Relaxed structures from a DFT study of the reaction F* + H* → HF(g) (recombinative desorption) at two neighbouring atoms of a step's edge (Si-F and Si-H) on otherwise H-covered 4H-SiC(000-1) with bilayer steps

They can include metastable forms and reference structures, such as a clean host or a free molecule. Learned potentials proposed many of the starting structures, and made any amorphous part.

A slab (C80H70Si80), relaxed in r2SCAN+rVV10 with the first 96 atoms held:
230
Lattice="12.2996 0 0 0 21.3035 0 0 0 20" pbc="T T F"
H 0 0 6
H 3.075 0 6
H 6.15 0 6
H 9.225 0 6
H 1.537 2.663 6
H 4.612 2.663 6
H 7.687 2.663 6
H 10.762 2.663 6
H 0 5.326 6
H 3.075 5.326 6
H 6.15 5.326 6
H 9.225 5.326 6
H 1.537 7.989 6
H 4.612 7.989 6
H 7.687 7.989 6
H 10.762 7.989 6
H 0 10.652 6
H 3.075 10.652 6
H 6.15 10.652 6
H 9.225 10.652 6
H 1.537 13.315 6
H 4.612 13.315 6
H 7.687 13.315 6
H 10.762 13.315 6
H 0 15.978 6
H 3.075 15.978 6
H 6.15 15.978 6
H 9.225 15.978 6
H 1.537 18.641 6
H 4.612 18.641 6
H 7.687 18.641 6
H 10.762 18.641 6
Si 0 0 7.49
Si 3.075 0 7.49
Si 6.15 0 7.49
Si 9.225 0 7.49
Si 1.537 2.663 7.49
Si 4.612 2.663 7.49
Si 7.687 2.663 7.49
Si 10.762 2.663 7.49
Si 0 5.326 7.49
Si 3.075 5.326 7.49
Si 6.15 5.326 7.49
Si 9.225 5.326 7.49
Si 1.537 7.989 7.49
Si 4.612 7.989 7.49
Si 7.687 7.989 7.49
Si 10.762 7.989 7.49
Si 0 10.652 7.49
Si 3.075 10.652 7.49
Si 6.15 10.652 7.49
Si 9.225 10.652 7.49
Si 1.537 13.315 7.49
Si 4.612 13.315 7.49
Si 7.687 13.315 7.49
Si 10.762 13.315 7.49
Si 0 15.978 7.49
Si 3.075 15.978 7.49
Si 6.15 15.978 7.49
Si 9.225 15.978 7.49
Si 1.537 18.641 7.49
Si 4.612 18.641 7.49
Si 7.687 18.641 7.49
Si 10.762 18.641 7.49
C 0 1.775 8.117
C 3.075 1.775 8.117
C 6.15 1.775 8.117
C 9.225 1.775 8.117
C 1.537 4.438 8.117
C 4.612 4.438 8.117
C 7.687 4.438 8.117
C 10.762 4.438 8.117
C 0 7.101 8.117
C 3.075 7.101 8.117
C 6.15 7.101 8.117
C 9.225 7.101 8.117
C 1.537 9.764 8.117
C 4.612 9.764 8.117
C 7.687 9.764 8.117
C 10.762 9.764 8.117
C 0 12.427 8.117
C 3.075 12.427 8.117
C 6.15 12.427 8.117
C 9.225 12.427 8.117
C 1.537 15.09 8.117
C 4.612 15.09 8.117
C 7.687 15.09 8.117
C 10.762 15.09 8.117
C 0 17.753 8.117
C 3.075 17.753 8.117
C 6.15 17.753 8.117
C 9.225 17.753 8.117
C 1.537 20.416 8.117
C 4.612 20.416 8.117
C 7.687 20.416 8.117
C 10.762 20.416 8.117
Si 0 1.78 10.002
Si 3.075 1.781 10.003
Si 6.149 1.78 10.002
Si 9.224 1.779 10.002
Si 1.537 4.445 9.999
Si 4.61 4.446 10.003
Si 7.686 4.44 9.999
Si 10.764 4.441 9.998
Si 0.003 7.104 10.001
Si 3.068 7.115 10.008
Si 6.145 7.096 9.999
Si 9.228 7.102 9.999
Si 1.548 9.756 10.008
Si 4.566 9.761 9.993
Si 7.709 9.771 9.985
Si 10.773 9.76 10
Si 0.004 12.42 10
Si 3.067 12.416 10
Si 6.146 12.418 9.997
Si 9.232 12.426 9.998
Si 1.538 15.086 10.009
Si 4.611 15.085 10.008
Si 7.687 15.087 10.008
Si 10.765 15.09 10.008
Si 0.001 17.746 10.014
Si 3.075 17.745 10.015
Si 6.149 17.746 10.014
Si 9.225 17.746 10.014
Si 1.538 20.423 9.986
Si 4.612 20.422 9.986
Si 7.687 20.422 9.986
Si 10.762 20.422 9.986
C 1.538 0.889 10.591
C 4.612 0.889 10.591
C 7.687 0.889 10.59
C 10.762 0.889 10.59
C 0 3.554 10.591
C 3.074 3.556 10.592
C 6.149 3.556 10.592
C 9.224 3.556 10.591
C 1.535 6.213 10.579
C 4.612 6.225 10.59
C 7.685 6.221 10.585
C 10.761 6.216 10.582
C 0 8.873 10.633
C 3.068 8.874 10.635
C 6.153 8.891 10.611
C 9.227 8.875 10.632
C 1.535 11.532 10.633
C 4.61 11.526 10.631
C 7.691 11.535 10.633
C 10.763 11.534 10.631
C 0 14.195 10.628
C 3.076 14.189 10.63
C 6.15 14.189 10.629
C 9.226 14.196 10.629
C 0 19.537 10.568
C 3.075 19.536 10.568
C 6.15 19.536 10.568
C 9.224 19.536 10.567
C 1.538 16.864 10.665
C 4.613 16.863 10.664
C 7.687 16.864 10.664
C 10.762 16.867 10.664
H 1.537 0.884 11.692
H 4.612 0.884 11.692
H 7.687 0.883 11.692
H 10.762 0.883 11.692
H 0.001 3.56 11.692
H 3.072 3.563 11.693
H 6.149 3.557 11.693
H 9.226 3.558 11.693
H 1.555 6.219 11.68
H 4.584 6.235 11.693
H 7.687 6.207 11.686
H 10.766 6.2 11.682
H 0 19.584 11.662
H 3.075 19.583 11.662
H 6.15 19.583 11.662
H 9.225 19.584 11.661
Si 6.154 9.117 12.412
Si 0.007 8.868 12.518
Si 9.246 8.862 12.508
Si 1.536 11.496 12.525
Si 4.602 11.483 12.51
Si 7.697 11.544 12.517
Si 10.772 11.518 12.521
Si 0.001 14.172 12.517
Si 3.079 14.157 12.518
Si 6.147 14.167 12.517
Si 9.228 14.18 12.516
Si 3.015 8.667 12.591
Si 1.541 16.834 12.565
Si 4.612 16.835 12.565
Si 7.686 16.839 12.564
Si 10.763 16.845 12.564
H 9.231 7.464 13.038
H 12.279 7.467 13.038
C 4.6 9.643 13.142
C 1.521 9.745 13.126
C 7.708 9.731 13.137
C 10.76 9.741 13.12
C 0.002 12.406 13.118
C 3.08 12.373 13.126
C 6.142 12.383 13.121
C 9.233 12.403 13.122
C 1.543 15.039 13.116
C 4.612 15.041 13.117
C 7.685 15.044 13.115
C 10.764 15.054 13.115
C 0.004 17.594 13.314
C 3.077 17.593 13.315
C 6.149 17.593 13.314
C 9.224 17.599 13.313
H 0.013 18.685 13.303
H 3.078 18.684 13.301
H 6.145 18.684 13.301
H 9.218 18.69 13.302
H 1.488 9.73 14.225
H 4.677 9.718 14.235
H 7.666 9.749 14.232
H 10.765 9.738 14.219
H 0.001 12.412 14.219
H 3.077 12.387 14.226
H 6.146 12.406 14.222
H 9.231 12.413 14.222
H 1.54 15.029 14.217
H 4.613 15.031 14.218
H 7.687 15.035 14.215
H 10.764 15.041 14.215
H 0.002 17.293 14.371
H 3.077 17.294 14.371
H 6.15 17.294 14.371
H 9.225 17.298 14.369
